Relaxed structures from a DFT study of AlMe2Cl adsorbed on bare Cu(110)

They can include metastable forms and reference structures, such as a clean host or a free molecule. Learned potentials proposed many of the starting structures, and made any amorphous part.

A slab (AlC2ClCu72H6), relaxed in r2SCAN+rVV10 with the first 24 atoms held:
82
Lattice="10.07 0 0 0 10.6809 0 0 0 27" pbc="T T F"
Cu 1.259 1.78 5
Cu 3.776 1.78 5
Cu 6.294 1.78 5
Cu 8.811 1.78 5
Cu 1.259 5.34 5
Cu 3.776 5.34 5
Cu 6.294 5.34 5
Cu 8.811 5.34 5
Cu 1.259 8.901 5
Cu 3.776 8.901 5
Cu 6.294 8.901 5
Cu 8.811 8.901 5
Cu 0 0 6.259
Cu 2.518 0 6.259
Cu 5.035 0 6.259
Cu 7.553 0 6.259
Cu 0 3.56 6.259
Cu 2.518 3.56 6.259
Cu 5.035 3.56 6.259
Cu 7.553 3.56 6.259
Cu 0 7.121 6.259
Cu 2.518 7.121 6.259
Cu 5.035 7.121 6.259
Cu 7.553 7.121 6.259
Cu 1.257 1.772 7.514
Cu 3.776 1.774 7.509
Cu 6.288 1.777 7.493
Cu 8.818 1.781 7.487
Cu 1.263 5.342 7.507
Cu 3.774 5.34 7.509
Cu 6.295 5.343 7.496
Cu 8.812 5.344 7.498
Cu 1.258 8.904 7.511
Cu 3.781 8.903 7.508
Cu 6.296 8.901 7.514
Cu 8.808 8.898 7.503
Cu 7.558 0.01 8.748
Cu 0.012 3.572 8.744
Cu 5.025 3.559 8.745
Cu 7.553 3.563 8.738
Cu 5.04 7.121 8.745
Cu 2.522 0 8.759
Cu 2.519 3.546 8.755
Cu 0.001 7.115 8.756
Cu 2.518 7.12 8.756
Cu 7.549 7.11 8.801
Cu 5.034 10.678 8.791
Cu 10.065 10.678 8.798
Cu 6.28 1.795 10.026
Cu 8.838 1.817 10.003
Cu 6.286 5.323 10.035
Cu 3.767 8.9 10.047
Cu 8.814 8.878 10.035
Cu 1.259 1.776 10.072
Cu 3.784 1.766 10.075
Cu 1.269 5.329 10.058
Cu 3.769 5.327 10.058
Cu 8.809 5.337 10.053
Cu 1.254 8.904 10.065
Cu 6.309 8.905 10.088
Cu 7.586 0.088 11.148
Cu 0.005 3.57 11.192
Cu 2.522 3.551 11.202
Cu 5.034 3.56 11.194
Cu 7.552 3.55 11.175
Cu 0.02 7.101 11.176
Cu 2.516 7.115 11.196
Cu 5.007 7.108 11.159
Cu 2.512 10.679 11.188
Cu 0.004 0.003 11.268
Cu 7.538 7.083 11.293
Cu 5.049 10.657 11.277
Al 6.653 8.987 12.655
H 7.753 6.337 13.111
Cl 8.515 10.411 13.248
H 4.627 0.005 13.328
C 7.281 7.251 13.52
C 5.171 9.798 13.707
H 4.401 9.047 13.904
H 6.382 6.889 14.028
H 7.994 7.616 14.266
H 5.598 10.132 14.66

A slab (AlC2ClCu72H6), relaxed in r2SCAN+rVV10 with the first 24 atoms held:
82
Lattice="10.07 0 0 0 10.6809 0 0 0 27" pbc="T T F"
Cu 1.259 1.78 5
Cu 3.776 1.78 5
Cu 6.294 1.78 5
Cu 8.811 1.78 5
Cu 1.259 5.34 5
Cu 3.776 5.34 5
Cu 6.294 5.34 5
Cu 8.811 5.34 5
Cu 1.259 8.901 5
Cu 3.776 8.901 5
Cu 6.294 8.901 5
Cu 8.811 8.901 5
Cu 0 0 6.259
Cu 2.518 0 6.259
Cu 5.035 0 6.259
Cu 7.553 0 6.259
Cu 0 3.56 6.259
Cu 2.518 3.56 6.259
Cu 5.035 3.56 6.259
Cu 7.553 3.56 6.259
Cu 0 7.121 6.259
Cu 2.518 7.121 6.259
Cu 5.035 7.121 6.259
Cu 7.553 7.121 6.259
Cu 1.258 1.78 7.507
Cu 3.777 1.778 7.502
Cu 6.293 1.778 7.498
Cu 8.812 1.781 7.505
Cu 1.26 5.343 7.509
Cu 3.776 5.341 7.491
Cu 6.296 5.349 7.499
Cu 8.81 5.345 7.502
Cu 1.26 8.902 7.507
Cu 3.786 8.904 7.51
Cu 6.29 8.896 7.514
Cu 8.806 8.898 7.498
Cu 7.548 0.001 8.743
Cu 2.513 3.553 8.743
Cu 5.037 3.565 8.742
Cu 7.558 3.566 8.747
Cu 10.067 3.563 8.749
Cu 0.002 0.009 8.752
Cu 2.522 0.006 8.755
Cu 5.037 0.007 8.801
Cu 2.526 7.124 8.752
Cu 5.03 7.113 8.794
Cu 7.553 7.121 8.796
Cu 10.068 7.118 8.757
Cu 6.301 1.8 10.035
Cu 3.759 5.317 10.022
Cu 6.305 5.345 10.048
Cu 8.83 8.908 10.014
Cu 1.257 1.795 10.057
Cu 3.78 1.786 10.056
Cu 8.816 1.793 10.057
Cu 1.249 5.319 10.052
Cu 8.81 5.341 10.059
Cu 1.261 8.912 10.055
Cu 3.773 8.912 10.066
Cu 6.281 8.888 10.086
Cu 0.005 0.015 11.189
Cu 2.504 0.02 11.181
Cu 7.577 0.009 11.155
Cu 2.519 3.556 11.196
Cu 5.037 3.569 11.177
Cu 7.552 3.563 11.193
Cu 10.066 3.561 11.203
Cu 0.016 7.116 11.183
Cu 2.475 7.101 11.157
Cu 5.054 0.045 11.286
Cu 4.979 7.043 11.255
Cu 7.59 7.129 11.269
Al 5.872 8.788 12.637
H 4.947 0.757 13.145
H 4.513 6.255 13.191
C 4.624 7.329 13.396
Cl 7.847 8.072 13.459
H 3.63 7.743 13.588
C 5.328 10.493 13.576
H 6.224 0.111 14.129
H 5.182 7.338 14.344
H 4.555 10.181 14.287

A slab (AlC2ClCu72H6), relaxed in r2SCAN+rVV10 with the first 24 atoms held:
82
Lattice="10.07 0 0 0 10.6809 0 0 0 27" pbc="T T F"
Cu 1.259 1.78 5
Cu 3.776 1.78 5
Cu 6.294 1.78 5
Cu 8.811 1.78 5
Cu 1.259 5.34 5
Cu 3.776 5.34 5
Cu 6.294 5.34 5
Cu 8.811 5.34 5
Cu 1.259 8.901 5
Cu 3.776 8.901 5
Cu 6.294 8.901 5
Cu 8.811 8.901 5
Cu 0 0 6.259
Cu 2.518 0 6.259
Cu 5.035 0 6.259
Cu 7.553 0 6.259
Cu 0 3.56 6.259
Cu 2.518 3.56 6.259
Cu 5.035 3.56 6.259
Cu 7.553 3.56 6.259
Cu 0 7.121 6.259
Cu 2.518 7.121 6.259
Cu 5.035 7.121 6.259
Cu 7.553 7.121 6.259
Cu 1.258 1.777 7.511
Cu 3.781 1.777 7.508
Cu 6.296 1.78 7.513
Cu 8.807 1.783 7.503
Cu 1.263 5.339 7.507
Cu 3.774 5.341 7.508
Cu 6.295 5.338 7.496
Cu 8.812 5.337 7.499
Cu 1.257 8.909 7.514
Cu 3.776 8.906 7.509
Cu 6.288 8.904 7.492
Cu 8.818 8.9 7.487
Cu 5.039 3.56 8.744
Cu 0.012 7.108 8.744
Cu 5.025 7.121 8.745
Cu 7.552 7.118 8.738
Cu 7.557 10.67 8.747
Cu 2.521 0 8.759
Cu 5.034 0.003 8.795
Cu 10.064 0.004 8.798
Cu 0.001 3.566 8.756
Cu 2.517 3.56 8.756
Cu 7.549 3.572 8.801
Cu 2.519 7.135 8.755
Cu 3.766 1.78 10.047
Cu 8.813 1.803 10.036
Cu 6.286 5.357 10.035
Cu 6.279 8.886 10.025
Cu 8.839 8.863 10.002
Cu 1.253 1.776 10.065
Cu 6.309 1.776 10.086
Cu 8.808 5.344 10.055
Cu 1.268 5.351 10.058
Cu 3.768 5.354 10.058
Cu 1.259 8.904 10.072
Cu 3.784 8.915 10.075
Cu 7.588 10.59 11.145
Cu 2.511 0.001 11.187
Cu 0.019 3.579 11.177
Cu 2.516 3.566 11.195
Cu 5.006 3.573 11.158
Cu 0.005 7.11 11.193
Cu 2.521 7.13 11.202
Cu 5.034 7.121 11.193
Cu 7.551 7.132 11.174
Cu 5.049 0.024 11.284
Cu 7.537 3.598 11.295
Cu 0.004 10.677 11.268
Al 6.65 1.685 12.646
H 7.76 4.319 13.133
Cl 8.515 0.262 13.245
H 4.617 10.644 13.293
C 7.26 3.414 13.531
C 5.174 0.839 13.683
H 4.411 1.588 13.915
H 6.358 3.79 14.023
H 7.953 3.035 14.289
H 5.615 0.475 14.618

A slab (AlC2ClCu72H6), relaxed in r2SCAN+rVV10 with the first 24 atoms held:
82
Lattice="10.07 0 0 0 10.6809 0 0 0 27" pbc="T T F"
Cu 1.259 1.78 5
Cu 3.776 1.78 5
Cu 6.294 1.78 5
Cu 8.811 1.78 5
Cu 1.259 5.34 5
Cu 3.776 5.34 5
Cu 6.294 5.34 5
Cu 8.811 5.34 5
Cu 1.259 8.901 5
Cu 3.776 8.901 5
Cu 6.294 8.901 5
Cu 8.811 8.901 5
Cu 0 0 6.259
Cu 2.518 0 6.259
Cu 5.035 0 6.259
Cu 7.553 0 6.259
Cu 0 3.56 6.259
Cu 2.518 3.56 6.259
Cu 5.035 3.56 6.259
Cu 7.553 3.56 6.259
Cu 0 7.121 6.259
Cu 2.518 7.121 6.259
Cu 5.035 7.121 6.259
Cu 7.553 7.121 6.259
Cu 1.258 1.778 7.501
Cu 3.777 1.78 7.507
Cu 6.294 1.781 7.505
Cu 8.813 1.778 7.498
Cu 1.26 5.341 7.49
Cu 3.776 5.343 7.509
Cu 6.296 5.345 7.502
Cu 8.81 5.349 7.499
Cu 1.25 8.904 7.51
Cu 3.776 8.902 7.507
Cu 6.299 8.898 7.498
Cu 8.816 8.896 7.514
Cu 7.557 0.001 8.744
Cu 2.523 3.553 8.743
Cu 5.04 3.563 8.75
Cu 7.548 3.566 8.747
Cu 10.069 3.564 8.742
Cu -0.001 0.007 8.801
Cu 2.514 0.006 8.755
Cu 5.034 0.009 8.752
Cu 0.006 7.112 8.794
Cu 2.51 7.124 8.753
Cu 5.038 7.118 8.757
Cu 7.553 7.122 8.796
Cu 8.805 1.799 10.035
Cu 1.278 5.316 10.021
Cu 8.8 5.345 10.048
Cu 6.276 8.908 10.013
Cu 1.257 1.787 10.055
Cu 3.78 1.795 10.057
Cu 6.291 1.792 10.058
Cu 3.788 5.319 10.052
Cu 6.297 5.341 10.06
Cu 1.263 8.912 10.066
Cu 3.775 8.911 10.055
Cu 8.826 8.889 10.085
Cu 2.533 0.02 11.18
Cu 5.031 0.014 11.189
Cu 7.53 0.007 11.157
Cu -0.001 3.569 11.177
Cu 2.517 3.556 11.196
Cu 5.04 3.561 11.204
Cu 7.554 3.563 11.193
Cu 2.561 7.101 11.158
Cu 5.02 7.116 11.183
Cu 10.053 0.047 11.286
Cu 0.058 7.04 11.254
Cu 7.517 7.13 11.27
Al 9.249 8.789 12.634
H 0.091 0.765 13.146
H 0.503 6.236 13.198
C 0.418 7.315 13.391
Cl 7.272 8.088 13.46
H 1.42 7.707 13.579
C 9.826 10.482 13.576
H 8.951 0.07 14.177
H 0.568 10.174 14.241
H 9.93 7.348 14.339

A slab (Cu72), relaxed in r2SCAN+rVV10 with the first 24 atoms held:
72
Lattice="10.07 0 0 0 10.6809 0 0 0 23" pbc="T T F"
Cu 1.259 1.78 5
Cu 3.776 1.78 5
Cu 6.294 1.78 5
Cu 8.811 1.78 5
Cu 1.259 5.34 5
Cu 3.776 5.34 5
Cu 6.294 5.34 5
Cu 8.811 5.34 5
Cu 1.259 8.901 5
Cu 3.776 8.901 5
Cu 6.294 8.901 5
Cu 8.811 8.901 5
Cu 0 0 6.259
Cu 2.518 0 6.259
Cu 5.035 0 6.259
Cu 7.553 0 6.259
Cu 0 3.56 6.259
Cu 2.518 3.56 6.259
Cu 5.035 3.56 6.259
Cu 7.553 3.56 6.259
Cu 0 7.121 6.259
Cu 2.518 7.121 6.259
Cu 5.035 7.121 6.259
Cu 7.553 7.121 6.259
Cu 1.259 1.78 7.509
Cu 3.777 1.78 7.509
Cu 6.294 1.78 7.509
Cu 8.812 1.78 7.509
Cu 1.259 5.34 7.508
Cu 3.777 5.341 7.508
Cu 6.294 5.34 7.508
Cu 8.812 5.34 7.508
Cu 1.259 8.901 7.509
Cu 3.777 8.901 7.509
Cu 6.294 8.901 7.508
Cu 8.812 8.901 7.508
Cu 0.001 0 8.76
Cu 2.518 0 8.76
Cu 5.036 0 8.76
Cu 7.553 0 8.76
Cu 0.001 3.56 8.759
Cu 2.518 3.56 8.759
Cu 5.036 3.56 8.759
Cu 7.553 3.56 8.76
Cu 0.001 7.121 8.759
Cu 2.518 7.121 8.759
Cu 5.035 7.121 8.759
Cu 7.553 7.121 8.758
Cu 1.259 1.78 10.065
Cu 3.777 1.78 10.066
Cu 6.295 1.78 10.065
Cu 8.812 1.78 10.065
Cu 1.26 5.341 10.065
Cu 3.777 5.341 10.065
Cu 6.294 5.34 10.065
Cu 8.812 5.341 10.065
Cu 1.26 8.901 10.066
Cu 3.777 8.901 10.066
Cu 6.294 8.901 10.065
Cu 8.813 8.901 10.066
Cu 0.002 0 11.198
Cu 2.518 0.001 11.198
Cu 5.036 0.001 11.198
Cu 7.554 0.001 11.198
Cu 0.001 3.561 11.197
Cu 2.518 3.561 11.197
Cu 5.036 3.56 11.197
Cu 7.553 3.561 11.198
Cu 0.001 7.12 11.196
Cu 2.518 7.121 11.197
Cu 5.036 7.121 11.197
Cu 7.553 7.12 11.196

A slab (AlC2ClCu72H6), relaxed in rev-vdW-DF2 with the first 24 atoms held:
82
Lattice="10.204 0 0 0 10.8229 0 0 0 27.3591" pbc="T T F"
Cu 1.276 1.804 5.066
Cu 3.826 1.804 5.066
Cu 6.378 1.804 5.066
Cu 8.928 1.804 5.066
Cu 1.276 5.411 5.066
Cu 3.826 5.411 5.066
Cu 6.378 5.411 5.066
Cu 8.928 5.411 5.066
Cu 1.276 9.019 5.066
Cu 3.826 9.019 5.066
Cu 6.378 9.019 5.066
Cu 8.928 9.019 5.066
Cu 0 0 6.342
Cu 2.551 0 6.342
Cu 5.102 0 6.342
Cu 7.653 0 6.342
Cu 0 3.607 6.342
Cu 2.551 3.607 6.342
Cu 5.102 3.607 6.342
Cu 7.653 3.607 6.342
Cu 0 7.216 6.342
Cu 2.551 7.216 6.342
Cu 5.102 7.216 6.342
Cu 7.653 7.216 6.342
Cu 1.275 1.8 7.61
Cu 3.83 1.804 7.612
Cu 6.381 1.806 7.623
Cu 8.924 1.805 7.6
Cu 1.278 5.411 7.608
Cu 3.825 5.411 7.61
Cu 6.378 5.407 7.599
Cu 8.928 5.407 7.599
Cu 1.274 9.027 7.614
Cu 3.825 9.021 7.608
Cu 6.374 9.021 7.595
Cu 8.934 9.02 7.591
Cu 2.556 -0.001 8.873
Cu 5.101 0.003 8.874
Cu 10.2 0.002 8.909
Cu 0 3.612 8.865
Cu 2.552 3.608 8.872
Cu 5.106 3.607 8.865
Cu 7.648 3.615 8.925
Cu 0.009 7.209 8.86
Cu 2.55 7.226 8.869
Cu 5.093 7.214 8.861
Cu 7.654 7.211 8.854
Cu 7.655 10.817 8.874
Cu 8.946 8.997 10.147
Cu 1.277 1.794 10.194
Cu 3.819 1.802 10.186
Cu 6.387 1.803 10.249
Cu 8.932 1.82 10.158
Cu 1.287 5.424 10.189
Cu 3.821 5.424 10.193
Cu 6.372 5.424 10.172
Cu 8.929 5.415 10.18
Cu 1.271 9.028 10.207
Cu 3.828 9.023 10.197
Cu 6.367 9.002 10.156
Cu 0.032 3.619 11.311
Cu 2.553 3.613 11.347
Cu 5.076 3.619 11.319
Cu 0.001 7.21 11.339
Cu 5.101 7.218 11.346
Cu 7.653 7.225 11.324
Cu 2.553 10.82 11.346
Cu 7.654 10.752 11.323
Cu 5.107 0.002 11.36
Cu 10.201 0.006 11.411
Cu 7.653 3.639 11.447
Cu 2.552 7.226 11.352
Al 6.794 1.794 12.886
H 8.095 4.481 13.267
Cl 8.64 0.303 13.42
C 7.589 3.565 13.64
H 4.977 0.214 13.953
C 5.404 1.209 14.164
H 4.568 1.927 14.176
H 6.715 3.927 14.204
H 8.313 3.11 14.336
H 5.842 1.164 15.177

A slab (AlC2ClCu72H6), relaxed in vdW-DF2 with the first 24 atoms held:
82
Lattice="10.6168 0 0 0 11.2608 0 0 0 28.4661" pbc="T T F"
Cu 1.327 1.877 5.271
Cu 3.981 1.877 5.271
Cu 6.636 1.877 5.271
Cu 9.289 1.877 5.271
Cu 1.327 5.63 5.271
Cu 3.981 5.63 5.271
Cu 6.636 5.63 5.271
Cu 9.289 5.63 5.271
Cu 1.327 9.384 5.271
Cu 3.981 9.384 5.271
Cu 6.636 9.384 5.271
Cu 9.289 9.384 5.271
Cu 0 0 6.599
Cu 2.655 0 6.599
Cu 5.308 0 6.599
Cu 7.963 0 6.599
Cu 0 3.753 6.599
Cu 2.655 3.753 6.599
Cu 5.308 3.753 6.599
Cu 7.963 3.753 6.599
Cu 0 7.508 6.599
Cu 2.655 7.508 6.599
Cu 5.308 7.508 6.599
Cu 7.963 7.508 6.599
Cu 1.328 1.878 7.925
Cu 3.983 1.872 7.917
Cu 6.636 1.878 7.916
Cu 9.289 1.872 7.917
Cu 1.328 5.634 7.928
Cu 3.977 5.636 7.917
Cu 6.636 5.631 7.926
Cu 9.295 5.636 7.917
Cu 1.327 9.385 7.921
Cu 3.984 9.39 7.925
Cu 6.636 9.388 7.917
Cu 9.288 9.39 7.925
Cu 2.659 3.758 9.221
Cu 5.298 3.764 9.214
Cu 7.975 3.764 9.214
Cu 10.613 3.758 9.221
Cu 0 7.513 9.222
Cu 2.655 7.513 9.222
Cu 5.305 7.51 9.22
Cu 7.968 7.51 9.22
Cu 0.005 11.258 9.216
Cu 2.651 11.258 9.216
Cu 5.311 11.259 9.257
Cu 7.962 11.259 9.258
Cu 1.328 1.884 10.616
Cu 3.979 1.88 10.61
Cu 6.636 1.868 10.565
Cu 9.294 1.88 10.609
Cu 1.328 5.635 10.629
Cu 3.99 5.62 10.632
Cu 6.636 5.644 10.618
Cu 9.283 5.62 10.632
Cu 1.328 9.373 10.625
Cu 3.983 9.388 10.629
Cu 6.637 9.388 10.606
Cu 9.29 9.389 10.629
Cu 0.017 0.004 11.776
Cu 2.64 0.003 11.777
Cu 5.357 3.732 11.805
Cu 7.916 3.732 11.805
Cu 2.658 3.754 11.775
Cu 10.615 3.754 11.774
Cu 2.661 7.502 11.787
Cu 5.31 7.512 11.785
Cu 7.963 7.512 11.784
Cu 10.612 7.503 11.787
Cu 5.272 11.255 11.825
Cu 8.002 11.256 11.827
Cl 6.652 0.51 13.999
Al 6.636 2.861 14.063
H 4.038 2.85 14.51
H 9.234 2.891 14.511
C 4.912 3.357 14.925
C 8.352 3.383 14.926
H 4.725 4.434 14.903
H 8.521 4.463 14.904
H 5 3.055 15.978
H 8.268 3.08 15.979

A slab (Cu72), relaxed in rev-vdW-DF2 with the first 24 atoms held:
72
Lattice="10.204 0 0 0 10.8229 0 0 0 27.3591" pbc="T T F"
Cu 1.276 1.804 5.066
Cu 3.826 1.804 5.066
Cu 6.378 1.804 5.066
Cu 8.928 1.804 5.066
Cu 1.276 5.411 5.066
Cu 3.826 5.411 5.066
Cu 6.378 5.411 5.066
Cu 8.928 5.411 5.066
Cu 1.276 9.019 5.066
Cu 3.826 9.019 5.066
Cu 6.378 9.019 5.066
Cu 8.928 9.019 5.066
Cu 0 0 6.342
Cu 2.551 0 6.342
Cu 5.102 0 6.342
Cu 7.653 0 6.342
Cu 0 3.607 6.342
Cu 2.551 3.607 6.342
Cu 5.102 3.607 6.342
Cu 7.653 3.607 6.342
Cu 0 7.216 6.342
Cu 2.551 7.216 6.342
Cu 5.102 7.216 6.342
Cu 7.653 7.216 6.342
Cu 1.276 1.804 7.611
Cu 3.827 1.804 7.61
Cu 6.378 1.804 7.61
Cu 8.929 1.804 7.61
Cu 1.276 5.411 7.611
Cu 3.826 5.411 7.611
Cu 6.378 5.412 7.61
Cu 8.929 5.411 7.61
Cu 1.276 9.019 7.61
Cu 3.827 9.019 7.611
Cu 6.378 9.019 7.61
Cu 8.929 9.019 7.611
Cu 0.001 0 8.875
Cu 2.551 0 8.876
Cu 5.103 0 8.875
Cu 7.653 0.001 8.874
Cu 0.001 3.607 8.875
Cu 2.551 3.607 8.876
Cu 5.102 3.607 8.875
Cu 7.653 3.608 8.874
Cu 0.001 7.216 8.876
Cu 2.551 7.215 8.875
Cu 5.102 7.215 8.875
Cu 7.653 7.215 8.874
Cu 1.277 1.803 10.198
Cu 3.828 1.803 10.199
Cu 6.378 1.804 10.198
Cu 8.929 1.804 10.197
Cu 1.276 5.411 10.199
Cu 3.826 5.411 10.198
Cu 6.378 5.411 10.197
Cu 8.93 5.411 10.198
Cu 1.276 9.019 10.199
Cu 3.826 9.019 10.198
Cu 6.378 9.019 10.197
Cu 8.929 9.019 10.197
Cu 0 0.001 11.348
Cu 2.551 0 11.349
Cu 5.103 0 11.348
Cu 7.653 0.001 11.347
Cu 0 3.607 11.349
Cu 2.551 3.607 11.349
Cu 5.103 3.607 11.348
Cu 7.653 3.608 11.348
Cu 0 7.216 11.349
Cu 2.55 7.215 11.349
Cu 5.102 7.215 11.347
Cu 7.652 7.215 11.347

A slab (Cu72), relaxed in vdW-DF2 with the first 24 atoms held:
72
Lattice="10.6168 0 0 0 11.2608 0 0 0 28.4661" pbc="T T F"
Cu 1.327 1.877 5.271
Cu 3.981 1.877 5.271
Cu 6.636 1.877 5.271
Cu 9.289 1.877 5.271
Cu 1.327 5.63 5.271
Cu 3.981 5.63 5.271
Cu 6.636 5.63 5.271
Cu 9.289 5.63 5.271
Cu 1.327 9.384 5.271
Cu 3.981 9.384 5.271
Cu 6.636 9.384 5.271
Cu 9.289 9.384 5.271
Cu 0 0 6.599
Cu 2.655 0 6.599
Cu 5.308 0 6.599
Cu 7.963 0 6.599
Cu 0 3.753 6.599
Cu 2.655 3.753 6.599
Cu 5.308 3.753 6.599
Cu 7.963 3.753 6.599
Cu 0 7.508 6.599
Cu 2.655 7.508 6.599
Cu 5.308 7.508 6.599
Cu 7.963 7.508 6.599
Cu 1.328 1.877 7.925
Cu 3.982 1.877 7.925
Cu 6.636 1.877 7.925
Cu 9.29 1.876 7.925
Cu 1.328 5.63 7.925
Cu 3.982 5.63 7.925
Cu 6.636 5.63 7.925
Cu 9.29 5.63 7.925
Cu 1.327 9.384 7.925
Cu 3.982 9.385 7.925
Cu 6.636 9.384 7.925
Cu 9.29 9.385 7.925
Cu 0 0 9.223
Cu 2.655 0 9.223
Cu 5.309 0 9.223
Cu 7.963 0 9.224
Cu 0.001 3.754 9.223
Cu 2.655 3.754 9.223
Cu 5.309 3.753 9.223
Cu 7.963 3.753 9.223
Cu 0.001 7.507 9.223
Cu 2.655 7.507 9.223
Cu 5.309 7.508 9.222
Cu 7.963 7.508 9.222
Cu 1.328 1.877 10.626
Cu 3.983 1.877 10.627
Cu 6.636 1.876 10.628
Cu 9.29 1.877 10.626
Cu 1.328 5.63 10.627
Cu 3.982 5.63 10.626
Cu 6.636 5.63 10.625
Cu 9.29 5.63 10.626
Cu 1.328 9.384 10.626
Cu 3.982 9.384 10.626
Cu 6.637 9.384 10.627
Cu 9.291 9.384 10.627
Cu 0.002 0 11.788
Cu 2.656 0 11.789
Cu 7.964 0 11.789
Cu 0.001 3.753 11.788
Cu 2.655 3.754 11.789
Cu 5.31 3.755 11.787
Cu 7.963 3.755 11.787
Cu 0.001 7.507 11.788
Cu 2.655 7.507 11.788
Cu 5.31 7.507 11.788
Cu 7.963 7.507 11.787
Cu 5.31 11.259 11.787
